Relaxed point defects in TiGeO4 (Cmmm)

Each is one defect in a periodic cell, named by the atoms that it adds and removes. Nearby atoms may have rearranged, and its site needn't be the most stable one. Unless it was free, the lattice is the bulk crystal's, which may come from another functional.

Pt in place of one Ti atom (Ge32O128PtTi31), relaxed in r2SCAN:
192
Lattice="0 12.839 0 0 6.4195 -11.5764 -12.7674 6.4195 0" pbc="T T T"
O -1.319 6.419 -10.069
Ge -6.384 9.629 -10.13
O -4.47 9.629 -10.131
O -1.913 9.631 -10.127
Ge 0 9.632 -10.117
O -11.448 12.839 -10.069
Ge -9.553 12.838 -10.133
O -7.655 12.839 -10.132
O -5.102 12.839 -10.128
Ge -3.19 12.839 -10.129
O -1.276 12.839 -10.132
O -8.297 16.048 -10.131
Ge -6.384 16.049 -10.13
O -4.47 16.049 -10.131
O -1.913 16.047 -10.127
Ge 0 16.046 -10.117
O -10.855 16.05 -10.127
O -11.491 19.258 -10.132
Ge -9.578 19.258 -10.129
O -7.666 19.259 -10.128
O -5.113 19.258 -10.133
Ge -3.215 19.258 -10.133
O -10.855 22.466 -10.127
O -8.297 22.468 -10.131
Ti 0 6.419 -8.687
O -3.201 7.643 -8.68
O -6.384 8.404 -8.683
O 0 8.408 -8.678
Ti -9.574 9.632 -8.682
Ti -3.193 9.626 -8.682
O -6.384 10.855 -8.683
O 0 10.857 -8.679
O -9.566 11.615 -8.678
O -3.191 11.613 -8.683
Ti -6.38 12.839 -8.679
Ti 0 12.839 -8.678
O -9.566 14.063 -8.679
O -3.191 14.064 -8.683
O -6.384 14.823 -8.682
O 0 14.821 -8.678
Ti -9.574 16.046 -8.682
Ti -3.193 16.051 -8.682
O -6.383 17.274 -8.683
O 0.001 17.268 -8.678
O -9.577 18.033 -8.682
O -3.201 18.034 -8.679
Ti -6.387 19.258 -8.679
O -9.577 20.484 -8.683
Ge -3.192 6.42 -7.233
O -1.278 6.419 -7.227
O -10.853 9.63 -7.235
O -8.295 9.627 -7.235
Ge -6.383 9.629 -7.235
O -4.472 9.631 -7.235
O -1.914 9.628 -7.235
Ge 0 9.629 -7.232
O -11.489 12.839 -7.227
Ge -9.575 12.839 -7.233
O -7.66 12.839 -7.235
O -5.104 12.839 -7.235
Ge -3.19 12.839 -7.237
O -1.279 12.839 -7.237
O -10.853 16.048 -7.235
Ge -6.384 16.049 -7.235
O -4.472 16.047 -7.235
O -1.914 16.049 -7.235
Ge 0.001 16.048 -7.231
O -8.296 16.05 -7.235
O -11.489 19.258 -7.237
Ge -9.577 19.258 -7.236
O -7.663 19.259 -7.235
O -5.107 19.258 -7.235
O 0 4.434 -5.788
O -3.193 5.194 -5.787
Ti -6.384 6.419 -5.788
Ti 0 6.419 -5.792
O -3.193 7.644 -5.787
O -6.384 8.403 -5.788
O 0 8.404 -5.787
Ti -9.575 9.629 -5.788
Ti -3.193 9.629 -5.788
O -6.384 10.855 -5.789
O 0 10.854 -5.79
O -9.574 11.614 -5.786
O -3.193 11.613 -5.79
Ti -6.384 12.839 -5.788
Ti 0 12.839 -5.785
O -9.575 14.064 -5.787
O -3.193 14.064 -5.79
O -6.384 14.823 -5.788
O 0 14.824 -5.789
Ti -9.575 16.049 -5.788
Ti -3.193 16.049 -5.789
O -6.384 17.274 -5.789
O -9.574 18.033 -5.789
O -9.575 20.484 -5.79
Ge 0 3.21 -4.345
O -7.66 6.42 -4.342
O -5.104 6.419 -4.341
Ge -3.191 6.419 -4.34
O -1.279 6.42 -4.339
O -10.853 9.629 -4.341
O -8.295 9.631 -4.342
Ge -6.384 9.629 -4.342
O -4.472 9.628 -4.342
O -1.914 9.63 -4.342
Ge 0 9.63 -4.345
O -11.489 12.839 -4.339
Ge -9.577 12.839 -4.34
O -7.664 12.839 -4.341
O -5.107 12.839 -4.342
Ge -3.192 12.839 -4.344
O -1.279 12.839 -4.349
O -10.853 16.05 -4.341
O -8.296 16.047 -4.342
Ge -6.384 16.049 -4.341
O -1.914 16.048 -4.342
O -4.472 16.051 -4.342
O -11.489 19.258 -4.349
Ge -9.576 19.258 -4.343
O 0 1.99 -2.898
O 0 4.438 -2.899
O -3.191 5.194 -2.894
Ti -6.38 6.419 -2.898
Ti 0 6.419 -2.899
O -9.566 7.644 -2.898
O -3.191 7.645 -2.894
O -6.384 8.403 -2.894
O 0 8.401 -2.898
Ti -9.574 9.627 -2.895
Ti -3.193 9.632 -2.895
O 0 10.85 -2.898
O -6.383 10.855 -2.894
O -9.576 11.613 -2.894
O -3.201 11.615 -2.898
Ti -6.387 12.839 -2.898
Ti 0 12.84 -2.89
O -9.577 14.065 -2.894
O -3.201 14.063 -2.899
O -6.383 14.823 -2.894
Ti -3.193 16.046 -2.895
Ti -9.574 16.051 -2.895
O -6.384 17.274 -2.894
O -9.567 18.034 -2.897
O -1.912 3.212 -1.45
Ge 0 3.213 -1.46
O -1.912 9.628 -1.45
Ge 0 9.627 -1.46
O -1.319 12.839 -1.507
O -11.448 19.259 -1.508
O -4.47 3.209 -1.445
Ge -9.552 6.42 -1.444
O -7.655 6.42 -1.444
O -5.101 6.419 -1.449
Ge -3.19 6.42 -1.448
O -1.276 6.42 -1.444
O -10.855 9.631 -1.45
O -8.297 9.629 -1.446
Ge -6.383 9.629 -1.447
O -4.47 9.63 -1.446
O -11.491 12.839 -1.444
Ge -9.577 12.839 -1.447
O -7.666 12.839 -1.449
O -5.113 12.839 -1.444
Ge -3.214 12.839 -1.444
O -10.855 16.047 -1.45
O -8.297 16.049 -1.445
Ge -6.383 16.049 -1.447
O 0.001 1.997 0
Ti -3.19 3.211 0
O -6.382 4.435 0
O 0 4.418 0
O -9.575 5.193 0
O -3.19 5.194 0
Pt -12.766 6.419 0
Ti -6.372 6.419 0
Ti 0 6.419 0
O -9.575 7.645 0
O -3.19 7.644 -0.001
O -6.382 8.403 0
O 0 8.421 0
Ti -9.577 9.629 0
Ti -3.19 9.629 0
O -0.001 10.842 0
O -6.385 10.855 0
O -9.577 11.614 0
O -3.192 11.613 -0.001
Ti -6.396 12.839 0
O -9.577 14.064 0
O -3.191 14.066 0
O -6.385 14.823 0
Ti -9.577 16.048 -0.001

Pt in place of one Ti atom (Ge32O128PtTi31, charge +1, atomic moments summing to 0.9 μB), loosely relaxed in r2SCAN:
192
Lattice="0 12.839 0 0 6.4195 -11.5764 -12.7674 6.4195 0" pbc="T T T"
O -1.307 6.42 -10.085
Ge -6.385 9.629 -10.13
O -4.467 9.627 -10.131
O -1.904 9.621 -10.131
Ge -0.001 9.64 -10.105
O -11.462 12.839 -10.082
Ge -9.545 12.839 -10.134
O -7.655 12.839 -10.133
O -5.1 12.839 -10.129
Ge -3.191 12.839 -10.13
O -1.276 12.84 -10.136
O -10.866 16.042 -10.131
O -8.302 16.047 -10.132
Ge -6.385 16.049 -10.131
Ge -0.001 16.039 -10.105
O -4.467 16.051 -10.132
O -1.904 16.056 -10.131
O -11.494 19.258 -10.136
Ge -9.579 19.259 -10.129
O -7.67 19.259 -10.128
O -5.115 19.258 -10.133
Ge -3.225 19.258 -10.133
O -10.866 22.477 -10.131
O -8.302 22.471 -10.132
O -3.193 7.642 -8.684
O -6.387 8.404 -8.684
O -0.001 8.4 -8.681
Ti -9.577 9.63 -8.682
Ti -3.192 9.63 -8.681
O -6.383 10.855 -8.684
O -0.001 10.858 -8.675
O -9.576 11.617 -8.683
O -3.188 11.613 -8.684
Ti -6.378 12.839 -8.68
Ti -0.001 12.839 -8.685
O -9.576 14.061 -8.684
O -3.189 14.065 -8.684
O -6.384 14.824 -8.684
O -0.001 14.821 -8.674
Ti -9.576 16.049 -8.682
Ti -3.192 16.048 -8.681
O -6.386 17.274 -8.684
O -0.002 17.278 -8.681
O -9.582 18.032 -8.684
O -3.192 18.035 -8.684
Ti -6.391 19.259 -8.679
O -9.582 20.485 -8.684
Ti 0 6.419 -8.644
Ge -3.199 6.419 -7.234
O -1.281 6.419 -7.228
O -10.858 9.632 -7.236
O -8.3 9.63 -7.238
Ge -6.385 9.629 -7.236
O -4.47 9.629 -7.237
O -1.911 9.627 -7.236
Ge -0.001 9.628 -7.23
O -11.488 12.839 -7.228
Ge -9.569 12.839 -7.234
O -7.661 12.839 -7.237
O -5.104 12.839 -7.235
Ge -3.193 12.839 -7.237
O -1.278 12.839 -7.239
O -10.857 16.046 -7.237
O -8.3 16.049 -7.238
Ge -6.385 16.049 -7.236
O -4.47 16.049 -7.237
O -1.911 16.051 -7.236
Ge -0.001 16.05 -7.23
O -11.491 19.259 -7.239
Ge -9.576 19.259 -7.237
O -7.666 19.259 -7.236
O -5.108 19.258 -7.237
O -0.002 4.435 -5.787
O -3.192 5.194 -5.788
Ti -6.385 6.42 -5.789
Ti -0.002 6.419 -5.778
O -3.193 7.644 -5.788
O -6.385 8.404 -5.789
O -0.001 8.404 -5.787
Ti -9.577 9.63 -5.788
Ti -3.192 9.629 -5.788
O -6.385 10.854 -5.789
O -0.001 10.855 -5.791
O -9.577 11.614 -5.787
O -3.193 11.614 -5.789
Ti -6.385 12.839 -5.789
Ti -0.001 12.84 -5.8
O -9.577 14.064 -5.788
O -3.193 14.064 -5.79
O -6.385 14.824 -5.789
O -0.001 14.824 -5.79
Ti -9.577 16.049 -5.788
Ti -3.193 16.048 -5.789
O -6.385 17.274 -5.789
O -9.577 18.034 -5.789
O -9.577 20.484 -5.79
Ge -0.001 3.209 -4.348
O -7.662 6.42 -4.34
O -5.104 6.42 -4.342
Ge -3.194 6.419 -4.341
O -1.278 6.42 -4.339
O -10.858 9.627 -4.34
O -8.3 9.629 -4.339
Ge -6.385 9.629 -4.342
O -4.47 9.63 -4.34
O -1.911 9.632 -4.341
Ge -0.001 9.631 -4.348
O -11.491 12.839 -4.339
Ge -9.576 12.84 -4.341
O -7.666 12.839 -4.342
O -5.109 12.839 -4.34
Ge -3.201 12.839 -4.344
O -1.281 12.839 -4.349
O -8.3 16.05 -4.34
Ge -6.385 16.049 -4.342
O -4.47 16.048 -4.34
O -1.911 16.046 -4.341
O -10.858 16.052 -4.341
O -11.489 19.259 -4.35
Ge -9.57 19.259 -4.343
O -0.002 1.981 -2.897
O -0.002 4.438 -2.904
O -3.188 5.193 -2.893
Ti -6.379 6.42 -2.898
Ti -0.001 6.419 -2.893
O -9.578 7.643 -2.894
O -3.188 7.646 -2.894
O -6.383 8.404 -2.893
O -0.001 8.401 -2.903
Ti -9.577 9.63 -2.895
Ti -3.193 9.629 -2.896
O -6.386 10.855 -2.894
O -0.002 10.859 -2.897
O -9.581 11.613 -2.894
O -3.193 11.617 -2.894
Ti -6.391 12.839 -2.898
Ti -0.002 12.84 -2.933
O -9.582 14.065 -2.893
O -3.193 14.061 -2.894
O -6.386 14.824 -2.893
Ti -9.578 16.049 -2.897
Ti -3.192 16.048 -2.897
O -6.383 17.274 -2.894
O -9.578 18.037 -2.893
Ge -0.001 3.22 -1.473
Ge -0.001 9.619 -1.472
O -1.308 12.839 -1.493
O -11.463 19.259 -1.494
O -4.467 3.207 -1.445
O -1.904 3.202 -1.446
Ge -9.545 6.42 -1.444
O -7.655 6.42 -1.444
O -5.1 6.419 -1.449
Ge -3.191 6.42 -1.448
O -1.276 6.42 -1.442
O -10.866 9.623 -1.446
O -8.302 9.627 -1.446
Ge -6.384 9.63 -1.447
O -4.467 9.632 -1.446
O -1.904 9.637 -1.447
O -11.493 12.839 -1.442
Ge -9.578 12.839 -1.448
O -7.669 12.839 -1.449
O -5.115 12.839 -1.444
Ge -3.224 12.839 -1.444
Ge -6.384 16.049 -1.447
O -10.866 16.057 -1.446
O -8.302 16.051 -1.446
O -0.001 1.963 -0.001
Ti -3.192 3.215 0
O -6.381 4.435 -0.001
O -0.002 4.403 -0.001
O -9.583 5.195 -0.001
O -3.188 5.194 -0.001
Pt -12.765 6.419 0.001
Ti -6.369 6.419 -0.001
Ti -0.001 6.419 -0.001
O -9.582 7.644 -0.001
O -3.188 7.645 -0.001
O -6.381 8.404 0
O -0.001 8.436 -0.001
Ti -9.577 9.633 -0.001
Ti -3.192 9.625 -0.001
O -6.388 10.855 -0.001
O -0.003 10.876 -0.001
O -9.581 11.614 0
O -3.186 11.615 0
Ti -6.4 12.839 0
O -9.582 14.065 -0.001
O -3.186 14.063 0
O -6.389 14.824 0
Ti -9.577 16.044 0
